Relaxed surfaces of SrAg4Ga8 (I4/mmm)

Miller indices refer to the conventional cell with roughly a = 9.3 Å, c = 5.5 Å. A slab's termination, or an adsorbate's site, needn't be the most stable one. Unless it was free, the lattice is the bulk crystal's, which may come from another functional.

A (101) slab (8 Ag, 16 Ga and 2 Sr atoms), relaxed in r2SCAN with the first 13 atoms held:
26
Lattice="7.1232 0 0 1.1288 7.0332 0 0 0 24.7093" pbc="T T F"
Sr 0 0 10.809
Ag 3.562 0 10.809
Ga 4.985 2.509 10.809
Ag 0.564 3.517 10.809
Ga 3.267 4.524 10.809
Ga 5.821 4.961 12.176
Ga 2.138 1.822 12.534
Ga 4.692 0.566 13.226
Ag 6.559 2.555 13.226
Ga 1.303 4.543 13.226
Ag 3.562 6.071 13.226
Ga 3.856 3.287 13.919
Ga 0.174 0.148 14.276
Ga 6.721 2.57 8.304
Ga 3.603 6.228 8.304
Ag 4.753 0.807 8.372
Ga 4.114 3.507 8.367
Ag 1.55 4.565 8.372
Ga 6.116 5.213 8.762
Ga 2.113 1.801 8.913
Ga 2.737 0.557 15.607
Ga 0.983 2.614 15.607
Ag 5.503 1.599 15.722
Sr 5.993 5.108 15.73
Ag 2.451 5.18 15.722
Ga 3.424 2.919 16.643

A (101) slab (8 Ag, 16 Ga and 2 Sr atoms), relaxed in r2SCAN with the first 13 atoms held:
26
Lattice="7.1232 0 0 1.1288 7.0332 0 0 0 24.7093" pbc="T T F"
Ag 4.753 0.807 7.122
Ga 6.721 2.57 7.054
Ga 4.114 3.507 7.117
Ag 1.55 4.565 7.122
Ga 3.603 6.228 7.054
Ga 6.116 5.213 7.512
Ga 2.113 1.801 7.663
Sr 0 0 9.559
Ag 3.562 0 9.559
Ga 4.985 2.509 9.559
Ag 0.564 3.517 9.559
Ga 3.267 4.524 9.559
Ga 5.821 4.961 10.926
Ga 2.048 1.746 11.651
Ga 4.684 0.489 12.016
Ag 6.574 2.474 11.983
Ga 1.225 4.547 12.016
Ag 3.484 6.099 11.983
Ga 3.995 3.405 12.148
Ga 0.055 0.047 13.153
Ga 2.636 0.418 14.446
Ga 0.83 2.537 14.446
Ag 5.47 1.47 14.535
Sr 5.885 5.016 14.46
Ag 2.318 5.167 14.535
Ga 3.354 2.859 14.805

A (101) slab (8 Ag, 16 Ga and 2 Sr atoms), relaxed in r2SCAN with the first 13 atoms held:
26
Lattice="7.1232 0 0 1.1288 7.0332 0 0 0 24.7093" pbc="T T F"
Ga 3.424 2.919 6.816
Ag 5.503 1.599 7.737
Sr 5.993 5.108 7.73
Ag 2.451 5.18 7.737
Ga 2.737 0.557 7.853
Ga 0.983 2.614 7.853
Ga 0.174 0.148 9.183
Ga 3.856 3.287 9.541
Ga 4.692 0.566 10.233
Ag 6.559 2.555 10.233
Ga 1.303 4.543 10.233
Ag 3.562 6.071 10.233
Ga 2.138 1.822 10.926
Ga 5.9 5.029 11.334
Ga 4.992 2.508 12.526
Ga 3.267 4.532 12.526
Ag 3.451 0.049 12.691
Ag 0.595 3.4 12.691
Sr 8.217 7.003 12.766
Ga 2.076 1.77 14.607
Ga 6.091 5.192 14.692
Ga 4.083 3.48 14.957
Ag 4.714 0.787 15.109
Ag 1.524 4.529 15.109
Ga 6.682 2.541 15.169
Ga 3.568 6.195 15.169

A (101) slab with H added as an adsorbate (8 Ag, 16 Ga, 1 H and 2 Sr atoms), relaxed in r2SCAN with the first 13 atoms held:
27
Lattice="7.1232 0 0 1.1288 7.0332 0 0 0 24.7093" pbc="T T F"
Ag 4.753 0.807 7.122
Ga 6.721 2.57 7.054
Ga 4.114 3.507 7.117
Ag 1.55 4.565 7.122
Ga 3.603 6.228 7.054
Ga 6.116 5.213 7.512
Ga 2.113 1.801 7.663
Sr 0 0 9.559
Ag 3.562 0 9.559
Ga 4.985 2.509 9.559
Ag 0.564 3.517 9.559
Ga 3.267 4.524 9.559
Ga 5.821 4.961 10.926
Ga 2.107 1.796 11.452
Ga 4.729 0.502 12.021
Ag 6.612 2.468 11.968
Ga 1.245 4.59 12.021
Ag 3.484 6.138 11.968
Ga 3.964 3.378 12.43
Ga 0.184 0.157 13.463
Ga 2.746 0.537 14.346
Ga 0.965 2.626 14.346
Ag 5.36 1.752 14.429
Ag 2.579 5.015 14.429
Sr 6.006 5.119 14.538
Ga 3.278 2.794 15.593
H 3.051 2.6 17.129

A (101) slab with H added as an adsorbate (8 Ag, 16 Ga, 1 H and 2 Sr atoms), relaxed in r2SCAN with the first 13 atoms held:
27
Lattice="7.1232 0 0 1.1288 7.0332 0 0 0 24.7093" pbc="T T F"
Ga 3.424 2.919 6.816
Ag 5.503 1.599 7.737
Sr 5.993 5.108 7.73
Ag 2.451 5.18 7.737
Ga 2.737 0.557 7.853
Ga 0.983 2.614 7.853
Ga 0.174 0.148 9.183
Ga 3.856 3.287 9.541
Ga 4.692 0.566 10.233
Ag 6.559 2.555 10.233
Ga 1.303 4.543 10.233
Ag 3.562 6.071 10.233
Ga 2.138 1.822 10.926
Ga 5.848 4.981 11.453
Ag 3.469 0.078 12.674
Ga 4.969 2.514 12.671
Ag 0.628 3.406 12.675
Ga 3.275 4.496 12.662
Sr 8.243 7.016 12.791
Ga 2.251 1.903 14.601
Ga 6.073 5.156 14.685
Ag 4.753 0.793 15.092
Ga 6.699 2.556 15.073
Ag 1.555 4.549 15.09
Ga 3.607 6.186 15.069
Ga 4.162 3.531 15.711
H 4.217 3.571 17.273

A (101) slab with H added as an adsorbate (8 Ag, 16 Ga, 1 H and 2 Sr atoms), relaxed in r2SCAN with the first 13 atoms held:
27
Lattice="7.1232 0 0 1.1288 7.0332 0 0 0 24.7093" pbc="T T F"
Ga 3.424 2.919 6.816
Ag 5.503 1.599 7.737
Sr 5.993 5.108 7.73
Ag 2.451 5.18 7.737
Ga 2.737 0.557 7.853
Ga 0.983 2.614 7.853
Ga 0.174 0.148 9.183
Ga 3.856 3.287 9.541
Ga 4.692 0.566 10.233
Ag 6.559 2.555 10.233
Ga 1.303 4.543 10.233
Ag 3.562 6.071 10.233
Ga 2.138 1.822 10.926
Ga 5.945 5.055 11.312
Ga 4.717 2.494 12.209
Ga 3.185 4.6 12.56
Ag 3.459 0.006 12.716
Sr 7.078 0.038 12.797
Ag 0.565 3.439 12.778
Ga 2.21 1.715 14.44
Ga 6.079 5.127 14.37
Ga 4.196 3.356 14.848
Ag 4.813 0.663 15.18
Ga 6.82 2.337 15.225
Ag 1.53 4.541 15.208
Ga 3.619 6.113 15.199
H 7.463 3.297 16.402

A (101) slab (8 Ag, 16 Ga and 2 Sr atoms), relaxed in r2SCAN with the first 13 atoms held:
26
Lattice="7.1232 0 0 1.1288 7.0332 0 0 0 24.7093" pbc="T T F"
Ag 4.753 0.807 7.122
Ga 6.721 2.57 7.054
Ga 4.114 3.507 7.117
Ag 1.55 4.565 7.122
Ga 3.603 6.228 7.054
Ga 6.116 5.213 7.512
Ga 2.113 1.801 7.663
Sr 0 0 9.559
Ag 3.562 0 9.559
Ga 4.985 2.509 9.559
Ag 0.564 3.517 9.559
Ga 3.267 4.524 9.559
Ga 5.821 4.961 10.926
Ga 2.128 1.814 11.309
Ga 4.679 0.514 12.038
Ag 6.549 2.484 11.974
Ga 1.249 4.538 12.038
Ag 3.49 6.072 11.974
Ga 3.772 3.215 12.801
Ga 0.204 0.174 13.379
Ga 2.803 0.614 14.344
Ga 1.05 2.67 14.344
Ag 5.456 1.673 14.525
Ag 2.517 5.122 14.525
Sr 5.977 5.095 14.534
Ga 3.388 2.888 15.686

A (101) slab with CO added as an adsorbate (8 Ag, 1 C, 16 Ga, 1 O and 2 Sr atoms), relaxed in r2SCAN with the first 13 atoms held:
28
Lattice="7.1232 0 0 1.1288 7.0332 0 0 0 24.7093" pbc="T T F"
Ag 4.753 0.807 7.122
Ga 6.721 2.57 7.054
Ga 4.114 3.507 7.117
Ag 1.55 4.565 7.122
Ga 3.603 6.228 7.054
Ga 6.116 5.213 7.512
Ga 2.113 1.801 7.663
Sr 0 0 9.559
Ag 3.562 0 9.559
Ga 4.985 2.509 9.559
Ag 0.564 3.517 9.559
Ga 3.267 4.524 9.559
Ga 5.821 4.961 10.926
Ga 1.324 4.442 11.939
Ga 4.639 0.588 12.041
Ag 6.602 2.499 12.044
Ag 3.561 6.09 12.108
Ga 3.998 3.382 12.151
Ga 2.022 1.668 12.331
Ga 8.217 6.873 13.055
Ag 2.285 4.879 14.543
Ag 5.675 1.387 14.616
Sr 5.772 5.06 14.602
Ga 0.832 2.64 14.731
Ga 2.067 0.265 14.919
Ga 3.406 2.477 14.86
C 6.534 6.617 16.781
O 5.697 0.105 17.746

A (101) slab with CO added as an adsorbate (8 Ag, 1 C, 16 Ga, 1 O and 2 Sr atoms), relaxed in r2SCAN with the first 13 atoms held:
28
Lattice="7.1232 0 0 1.1288 7.0332 0 0 0 24.7093" pbc="T T F"
Ag 4.753 0.807 7.122
Ga 6.721 2.57 7.054
Ga 4.114 3.507 7.117
Ag 1.55 4.565 7.122
Ga 3.603 6.228 7.054
Ga 6.116 5.213 7.512
Ga 2.113 1.801 7.663
Sr 0 0 9.559
Ag 3.562 0 9.559
Ga 4.985 2.509 9.559
Ag 0.564 3.517 9.559
Ga 3.267 4.524 9.559
Ga 5.821 4.961 10.926
Ga 2.14 1.803 11.323
Ag 6.547 2.481 11.965
Ga 1.254 4.528 12.031
Ag 3.49 6.076 11.966
Ga 4.708 0.475 12.054
Ga 3.807 3.222 12.757
Ga 0.192 0.166 13.356
Ga 2.803 0.584 14.344
Ga 1.047 2.64 14.34
Ag 5.462 1.666 14.519
Ag 2.492 5.105 14.488
Sr 5.969 5.072 14.583
Ga 3.392 2.887 15.643
C 5.11 5.894 17.102
O 4.682 6.254 18.084

A (101) slab with CO added as an adsorbate (8 Ag, 1 C, 16 Ga, 1 O and 2 Sr atoms), relaxed in r2SCAN with the first 13 atoms held:
28
Lattice="7.1232 0 0 1.1288 7.0332 0 0 0 24.7093" pbc="T T F"
Ga 3.424 2.919 6.816
Ag 5.503 1.599 7.737
Sr 5.993 5.108 7.73
Ag 2.451 5.18 7.737
Ga 2.737 0.557 7.853
Ga 0.983 2.614 7.853
Ga 0.174 0.148 9.183
Ga 3.856 3.287 9.541
Ga 4.692 0.566 10.233
Ag 6.559 2.555 10.233
Ga 1.303 4.543 10.233
Ag 3.562 6.071 10.233
Ga 2.138 1.822 10.926
Ga 5.9 5.055 11.375
Ga 4.984 2.519 12.491
Ga 3.274 4.544 12.492
Ag 0.613 3.379 12.69
Ag 3.486 0.102 12.785
Sr 8.181 6.988 12.77
Ga 2.002 1.712 14.597
Ga 5.996 5.117 14.554
Ga 3.985 3.397 14.929
Ga 6.579 2.487 15.059
Ga 3.453 6.103 15.091
Ag 1.394 4.481 15.191
Ag 4.684 0.625 15.429
C 5 0.307 17.622
O 6.737 6.859 18.448

A (101) slab (8 Ag, 16 Ga and 2 Sr atoms), relaxed in r2SCAN with the first 13 atoms held:
26
Lattice="7.1232 0 0 1.1288 7.0332 0 0 0 24.7093" pbc="T T F"
Ag 4.753 0.807 7.122
Ga 6.721 2.57 7.054
Ga 4.114 3.507 7.117
Ag 1.55 4.565 7.122
Ga 3.603 6.228 7.054
Ga 6.116 5.213 7.512
Ga 2.113 1.801 7.663
Sr 0 0 9.559
Ag 3.562 0 9.559
Ga 4.985 2.509 9.559
Ag 0.564 3.517 9.559
Ga 3.267 4.524 9.559
Ga 5.821 4.961 10.926
Ga 1.327 4.447 11.936
Ga 4.642 0.593 12.033
Ag 6.612 2.499 12.042
Ag 3.56 6.096 12.108
Ga 4.007 3.386 12.157
Ga 2.029 1.673 12.332
Ga 8.214 6.875 13.058
Ag 2.289 4.886 14.546
Ag 5.679 1.411 14.59
Sr 5.77 5.056 14.561
Ga 0.839 2.647 14.74
Ga 2.08 0.27 14.93
Ga 3.413 2.485 14.873

A (100) slab (8 Ag, 16 Ga and 2 Sr atoms), relaxed in r2SCAN with the first 13 atoms held:
26
Lattice="5.6711 0 0 0 9.2412 0 0 0 23.3171" pbc="T T F"
Ga 2.836 4.621 9.672
Sr 0 0 10.996
Ga 2.836 2.008 10.996
Ga 0 3.296 10.996
Ga 0 5.945 10.996
Ga 2.836 7.233 10.996
Ga 2.836 4.621 12.321
Ga 2.836 0 13.005
Ag 1.418 2.31 13.307
Ag 4.253 2.31 13.307
Ag 1.418 6.931 13.307
Ag 4.253 6.931 13.307
Ga 0 4.621 13.609
Ga 0 0 7.77
Ga 0 4.621 8.516
Ag 1.385 2.279 8.703
Ag 4.286 2.279 8.703
Ag 1.385 6.962 8.703
Ag 4.286 6.962 8.703
Ga 2.836 0 8.779
Ga 0 0 14.524
Ga 2.836 1.3 15.58
Ga 2.836 7.941 15.58
Sr 2.836 4.621 15.693
Ga 0 2.348 15.798
Ga 0 6.893 15.798

A (100) slab (8 Ag, 16 Ga and 2 Sr atoms), relaxed in r2SCAN with the first 13 atoms held:
26
Lattice="5.6711 0 0 0 9.2412 0 0 0 23.3171" pbc="T T F"
Ga 0 0 6.52
Ga 0 4.621 7.266
Ga 2.836 0 7.529
Ag 1.385 2.279 7.453
Ag 4.286 2.279 7.453
Ag 1.385 6.962 7.453
Ag 4.286 6.962 7.453
Ga 2.836 4.621 8.422
Sr 0 0 9.746
Ga 2.836 2.008 9.746
Ga 0 3.296 9.746
Ga 0 5.945 9.746
Ga 2.836 7.233 9.746
Ga 2.836 4.621 11.096
Ga 2.836 0 11.738
Ag 1.399 2.386 12.001
Ag 4.272 2.386 12.001
Ag 1.399 6.856 12.001
Ag 4.272 6.856 12.001
Ga 0 4.621 12.735
Ga 0 0 13.196
Ga 2.836 1.306 14.264
Ga 2.836 7.935 14.264
Ga 0 2.309 14.536
Sr 2.836 4.621 14.513
Ga 0 6.932 14.536

A (100) slab (8 Ag, 16 Ga and 2 Sr atoms), relaxed in r2SCAN with the first 13 atoms held:
26
Lattice="5.6711 0 0 0 9.2412 0 0 0 23.3171" pbc="T T F"
Ga 0 2.348 6.269
Ga 0 6.893 6.269
Sr 2.836 4.621 6.374
Ga 2.836 1.3 6.487
Ga 2.836 7.941 6.487
Ga 0 0 7.543
Ga 0 4.621 8.458
Ag 1.418 2.31 8.76
Ag 4.253 2.31 8.76
Ag 1.418 6.931 8.76
Ag 4.253 6.931 8.76
Ga 2.836 0 9.062
Ga 2.836 4.621 9.746
Sr 0 0 10.958
Ga 0 3.318 11.013
Ga 0 5.923 11.013
Ga 2.836 1.995 11.074
Ga 2.836 7.246 11.074
Ga 2.836 4.621 12.529
Ga 2.836 0 13.236
Ag 1.379 2.277 13.339
Ag 4.292 2.277 13.339
Ag 1.379 6.964 13.339
Ag 4.292 6.964 13.339
Ga 0 4.621 13.51
Ga 0 0 14.192

A (100) slab with H added as an adsorbate (16 Ag, 32 Ga, 1 H and 4 Sr atoms), relaxed in r2SCAN with the first 26 atoms held:
53
Lattice="5.6711 9.2412 0 -5.6711 9.2412 0 0 0 23.3171" pbc="T T F"
Ga 0 2.348 6.269
Ga 0 6.893 6.269
Ga 0 11.59 6.269
Ga 0 16.134 6.269
Sr -2.836 4.621 6.374
Sr 2.836 4.621 6.374
Ga -2.836 7.941 6.487
Ga 2.836 7.941 6.487
Ga -2.836 10.541 6.487
Ga 2.836 10.541 6.487
Ga 0 0 7.543
Ga 0 9.241 7.543
Ga 0 4.621 8.458
Ga 0 13.862 8.458
Ag -1.418 2.31 8.76
Ag 1.418 2.31 8.76
Ag -4.253 6.931 8.76
Ag -1.418 6.931 8.76
Ag 1.418 6.931 8.76
Ag 4.253 6.931 8.76
Ag -1.418 11.552 8.76
Ag 1.418 11.552 8.76
Ga -2.836 9.241 9.062
Ga 2.836 9.241 9.062
Ga -2.836 4.621 9.746
Ga 2.836 4.621 9.746
Ga 0 3.325 10.983
Ga 0 5.931 11.003
Sr 0 9.241 11.002
Ga 0 12.552 11.003
Ga 0 15.158 10.983
Sr 0 0 11.081
Ga -2.823 7.191 11.069
Ga 2.823 7.191 11.069
Ga -2.823 11.291 11.069
Ga 2.823 11.291 11.069
Ga -2.836 4.621 12.473
Ga 2.836 4.621 12.473
Ag -1.383 2.274 13.313
Ag 1.383 2.274 13.313
Ag -1.381 6.989 13.336
Ag 1.381 6.989 13.336
Ag -1.381 11.493 13.336
Ag 1.381 11.493 13.336
Ag -1.383 16.209 13.313
Ag 1.383 16.209 13.313
Ga 0 4.621 13.471
Ga -2.854 9.241 13.488
Ga 2.854 9.241 13.488
Ga 0 13.861 13.471
Ga 0 0 14.308
Ga 0 9.241 14.3
H 0 0 15.866

A (100) slab with H added as an adsorbate (16 Ag, 32 Ga, 1 H and 4 Sr atoms), relaxed in r2SCAN with the first 26 atoms held:
53
Lattice="5.6711 9.2412 0 -5.6711 9.2412 0 0 0 23.3171" pbc="T T F"
Ga 0 0 6.52
Ga 0 9.241 6.52
Ga 0 4.621 7.266
Ga 0 13.862 7.266
Ag -1.385 2.279 7.453
Ag 1.385 2.279 7.453
Ag -1.385 6.962 7.453
Ag 1.385 6.962 7.453
Ga -2.836 9.241 7.529
Ga 2.836 9.241 7.529
Ag -1.385 11.521 7.453
Ag 1.385 11.521 7.453
Ag -1.385 16.203 7.453
Ag 1.385 16.203 7.453
Ga -2.836 4.621 8.422
Ga 2.836 4.621 8.422
Sr 0 0 9.746
Ga 0 3.296 9.746
Ga 0 5.945 9.746
Ga -2.836 7.233 9.746
Ga 2.836 7.233 9.746
Sr 0 9.241 9.746
Ga -2.836 11.249 9.746
Ga 2.836 11.249 9.746
Ga 0 12.538 9.746
Ga 0 15.186 9.746
Ga -2.545 4.636 10.999
Ga -2.534 13.857 11.07
Ga -2.95 9.258 11.599
Ga 2.717 9.241 11.706
Ag -1.372 2.24 11.938
Ag 1.424 2.577 11.921
Ag 1.378 15.694 11.935
Ag 1.366 6.771 11.962
Ag 1.413 11.857 11.99
Ag -1.38 16.178 12.039
Ag -1.407 11.528 12.15
Ag -1.518 7.052 12.331
Ga -0.224 4.657 12.425
Ga -0.276 13.812 13.001
Ga 5.246 9.262 13.225
Ga -1.209 9.433 13.867
Ga -3.804 7.959 14.103
Ga -3.709 10.545 14.222
Ga 2.777 10.643 14.203
Ga 0.362 7.459 14.339
Ga 2.882 8.061 14.326
Ga -0.376 2.56 14.528
Sr 2.31 4.723 14.515
Sr 2.744 13.924 14.486
Ga 0.185 11.618 14.557
Ga -0.43 15.944 14.706
H 0.118 6.191 15.35

A (100) slab (16 Ag, 32 Ga and 4 Sr atoms), relaxed in r2SCAN with the first 26 atoms held:
52
Lattice="5.6711 9.2412 0 -5.6711 9.2412 0 0 0 23.3171" pbc="T T F"
Ga 0 2.348 6.269
Ga 0 6.893 6.269
Ga 0 11.59 6.269
Ga 0 16.134 6.269
Sr -2.836 4.621 6.374
Sr 2.836 4.621 6.374
Ga -2.836 7.941 6.487
Ga 2.836 7.941 6.487
Ga -2.836 10.541 6.487
Ga 2.836 10.541 6.487
Ga 0 0 7.543
Ga 0 9.241 7.543
Ga 0 4.621 8.458
Ga 0 13.862 8.458
Ag -1.418 2.31 8.76
Ag 1.418 2.31 8.76
Ag -4.253 6.931 8.76
Ag -1.418 6.931 8.76
Ag 1.418 6.931 8.76
Ag 4.253 6.931 8.76
Ag -1.418 11.552 8.76
Ag 1.418 11.552 8.76
Ga -2.836 9.241 9.062
Ga 2.836 9.241 9.062
Ga -2.836 4.621 9.746
Ga 2.836 4.621 9.746
Sr 0 0 10.978
Ga 0 3.317 11.009
Ga 0 5.925 11.01
Sr 0 9.241 10.978
Ga 0 12.557 11.01
Ga 0 15.165 11.009
Ga -2.835 7.183 11.077
Ga 2.835 7.183 11.077
Ga -2.835 11.299 11.077
Ga 2.835 11.299 11.077
Ga -2.836 4.621 12.498
Ga 2.836 4.621 12.498
Ag -1.384 2.271 13.339
Ag 1.384 2.271 13.339
Ag -1.384 6.972 13.341
Ag 1.384 6.972 13.341
Ag -1.384 11.511 13.341
Ag 1.384 11.511 13.341
Ag -1.384 16.211 13.339
Ag 1.384 16.211 13.339
Ga -2.837 9.241 13.438
Ga 2.837 9.241 13.438
Ga 0 4.621 13.506
Ga 0 13.861 13.506
Ga 0 0 14.231
Ga 0 9.241 14.227

A (100) slab with CO added as an adsorbate (16 Ag, 1 C, 32 Ga, 1 O and 4 Sr atoms), relaxed in r2SCAN with the first 26 atoms held:
54
Lattice="5.6711 9.2412 0 -5.6711 9.2412 0 0 0 23.3171" pbc="T T F"
Ga 0 2.348 6.269
Ga 0 6.893 6.269
Ga 0 11.59 6.269
Ga 0 16.134 6.269
Sr -2.836 4.621 6.374
Sr 2.836 4.621 6.374
Ga -2.836 7.941 6.487
Ga 2.836 7.941 6.487
Ga -2.836 10.541 6.487
Ga 2.836 10.541 6.487
Ga 0 0 7.543
Ga 0 9.241 7.543
Ga 0 4.621 8.458
Ga 0 13.862 8.458
Ag -1.418 2.31 8.76
Ag 1.418 2.31 8.76
Ag -4.253 6.931 8.76
Ag -1.418 6.931 8.76
Ag 1.418 6.931 8.76
Ag 4.253 6.931 8.76
Ag -1.418 11.552 8.76
Ag 1.418 11.552 8.76
Ga -2.836 9.241 9.062
Ga 2.836 9.241 9.062
Ga -2.836 4.621 9.746
Ga 2.836 4.621 9.746
Ga -0.03 3.32 11.005
Ga -0.011 5.924 11.014
Sr 0.071 9.241 10.999
Sr 5.627 9.241 10.984
Ga -0.011 12.558 11.014
Ga -0.03 15.163 11.005
Ga 2.837 7.093 11.082
Ga -2.819 7.29 11.069
Ga -2.819 11.193 11.069
Ga 2.837 11.389 11.082
Ga -2.826 4.647 12.511
Ga -2.826 13.835 12.511
Ag 1.383 2.299 13.295
Ag -1.357 6.957 13.332
Ag 1.41 7.005 13.347
Ag -1.357 11.526 13.332
Ag 1.41 11.478 13.347
Ag 1.383 16.184 13.295
Ag 4.261 7.015 13.374
Ga -2.8 9.241 13.365
Ag 4.261 11.468 13.374
Ga -0.001 4.614 13.506
Ga -0.001 13.869 13.506
Ga 2.778 9.241 13.958
Ga -5.626 9.241 14.065
Ga -0.057 9.241 14.269
C -5.473 9.241 16.055
O -5.381 9.241 17.189

A (100) slab with CO added as an adsorbate (16 Ag, 1 C, 32 Ga, 1 O and 4 Sr atoms), relaxed in r2SCAN with the first 26 atoms held:
54
Lattice="5.6711 9.2412 0 -5.6711 9.2412 0 0 0 23.3171" pbc="T T F"
Ga 0 0 6.52
Ga 0 9.241 6.52
Ga 0 4.621 7.266
Ga 0 13.862 7.266
Ag -1.385 2.279 7.453
Ag 1.385 2.279 7.453
Ag -1.385 6.962 7.453
Ag 1.385 6.962 7.453
Ga -2.836 9.241 7.529
Ga 2.836 9.241 7.529
Ag -1.385 11.521 7.453
Ag 1.385 11.521 7.453
Ag -1.385 16.203 7.453
Ag 1.385 16.203 7.453
Ga -2.836 4.621 8.422
Ga 2.836 4.621 8.422
Sr 0 0 9.746
Ga 0 3.296 9.746
Ga 0 5.945 9.746
Ga -2.836 7.233 9.746
Ga 2.836 7.233 9.746
Sr 0 9.241 9.746
Ga -2.836 11.249 9.746
Ga 2.836 11.249 9.746
Ga 0 12.538 9.746
Ga 0 15.186 9.746
Ga 2.776 4.635 11.084
Ga 2.8 13.874 11.054
Ga -2.919 9.267 11.756
Ga 2.989 9.271 11.805
Ag -1.413 2.526 12.041
Ag -1.378 6.968 11.959
Ag 1.428 6.968 11.958
Ag 1.383 11.538 11.999
Ag -1.429 11.638 12.025
Ag -1.389 16.078 12.021
Ag 1.438 16.059 11.997
Ag 1.384 2.379 12.146
Ga 0.075 4.705 12.588
Ga 0.053 13.832 12.594
Ga 0.109 18.248 13.007
Ga 0.094 9.171 13.176
Ga -2.756 7.843 14.303
Ga 2.741 7.895 14.307
Ga -2.591 10.419 14.295
Ga 2.597 10.483 14.356
Ga -0.429 1.702 14.492
Ga -0.002 6.787 14.494
Sr 2.841 13.813 14.452
Ga 0.03 11.468 14.569
Sr -2.627 13.902 14.559
Ga 0.098 16.036 14.557
C -4.182 11.493 15.236
O 1.675 3.198 15.991

A (100) slab with CO added as an adsorbate (16 Ag, 1 C, 32 Ga, 1 O and 4 Sr atoms), relaxed in r2SCAN with the first 26 atoms held:
54
Lattice="5.6711 9.2412 0 -5.6711 9.2412 0 0 0 23.3171" pbc="T T F"
Ga 0 0 6.52
Ga 0 9.241 6.52
Ga 0 4.621 7.266
Ga 0 13.862 7.266
Ag -1.385 2.279 7.453
Ag 1.385 2.279 7.453
Ag -1.385 6.962 7.453
Ag 1.385 6.962 7.453
Ga -2.836 9.241 7.529
Ga 2.836 9.241 7.529
Ag -1.385 11.521 7.453
Ag 1.385 11.521 7.453
Ag -1.385 16.203 7.453
Ag 1.385 16.203 7.453
Ga -2.836 4.621 8.422
Ga 2.836 4.621 8.422
Sr 0 0 9.746
Ga 0 3.296 9.746
Ga 0 5.945 9.746
Ga -2.836 7.233 9.746
Ga 2.836 7.233 9.746
Sr 0 9.241 9.746
Ga -2.836 11.249 9.746
Ga 2.836 11.249 9.746
Ga 0 12.538 9.746
Ga 0 15.186 9.746
Ga -2.836 4.621 11.074
Ga 2.836 4.624 11.083
Ga -2.836 9.243 11.778
Ga 2.836 9.244 11.764
Ag -1.403 2.376 11.999
Ag 1.402 2.37 12.001
Ag -1.4 6.871 11.991
Ag 1.405 6.869 12.014
Ag -1.402 11.611 12.001
Ag 1.403 11.617 11.999
Ag -1.405 16.11 12.014
Ag 1.4 16.113 11.991
Ga 0 4.62 12.659
Ga 0 13.862 12.659
Ga 0.029 9.242 13.138
Ga 5.643 9.242 13.138
Ga -2.836 7.938 14.308
Ga 2.836 7.949 14.317
Ga -2.836 10.548 14.317
Ga 2.836 10.557 14.322
Ga -0.002 2.302 14.53
Sr -2.836 4.625 14.482
Sr 2.836 4.642 14.519
Ga -0.029 6.938 14.529
Ga 0.002 11.544 14.53
Ga 0.029 16.18 14.529
C 2.836 6.008 16.928
O 2.836 6.62 17.881

A (100) slab (16 Ag, 32 Ga and 4 Sr atoms), relaxed in r2SCAN with the first 26 atoms held:
52
Lattice="5.6711 9.2412 0 -5.6711 9.2412 0 0 0 23.3171" pbc="T T F"
Ga 0 0 6.52
Ga 0 9.241 6.52
Ga 0 4.621 7.266
Ga 0 13.862 7.266
Ag -1.385 2.279 7.453
Ag 1.385 2.279 7.453
Ag -1.385 6.962 7.453
Ag 1.385 6.962 7.453
Ga -2.836 9.241 7.529
Ga 2.836 9.241 7.529
Ag -1.385 11.521 7.453
Ag 1.385 11.521 7.453
Ag -1.385 16.203 7.453
Ag 1.385 16.203 7.453
Ga -2.836 4.621 8.422
Ga 2.836 4.621 8.422
Sr 0 0 9.746
Ga 0 3.296 9.746
Ga 0 5.945 9.746
Ga -2.836 7.233 9.746
Ga 2.836 7.233 9.746
Sr 0 9.241 9.746
Ga -2.836 11.249 9.746
Ga 2.836 11.249 9.746
Ga 0 12.538 9.746
Ga 0 15.186 9.746
Ga 2.465 4.6 11.047
Ga 2.472 13.882 11.047
Ga -2.783 9.24 11.614
Ga 2.971 9.242 11.684
Ag -1.419 6.555 11.896
Ag -1.427 11.942 11.888
Ag -1.375 2.503 11.964
Ag 1.378 6.958 11.996
Ag 1.371 11.52 11.994
Ag -1.372 15.988 11.962
Ag -4.193 7.108 12.377
Ag -4.2 11.37 12.378
Ga 0.195 4.553 12.748
Ga 0.194 13.928 12.724
Ga 5.483 9.237 13.286
Ga 0.702 9.233 13.393
Ga -1.804 7.995 14.1
Ga -1.781 10.464 14.055
Ga 2.973 7.89 14.375
Ga 2.964 10.581 14.366
Sr -2.684 4.714 14.502
Sr -2.669 13.758 14.497
Ga -0.158 2.337 14.611
Ga 0.412 6.673 14.596
Ga 0.41 11.802 14.595
Ga -0.149 16.128 14.606
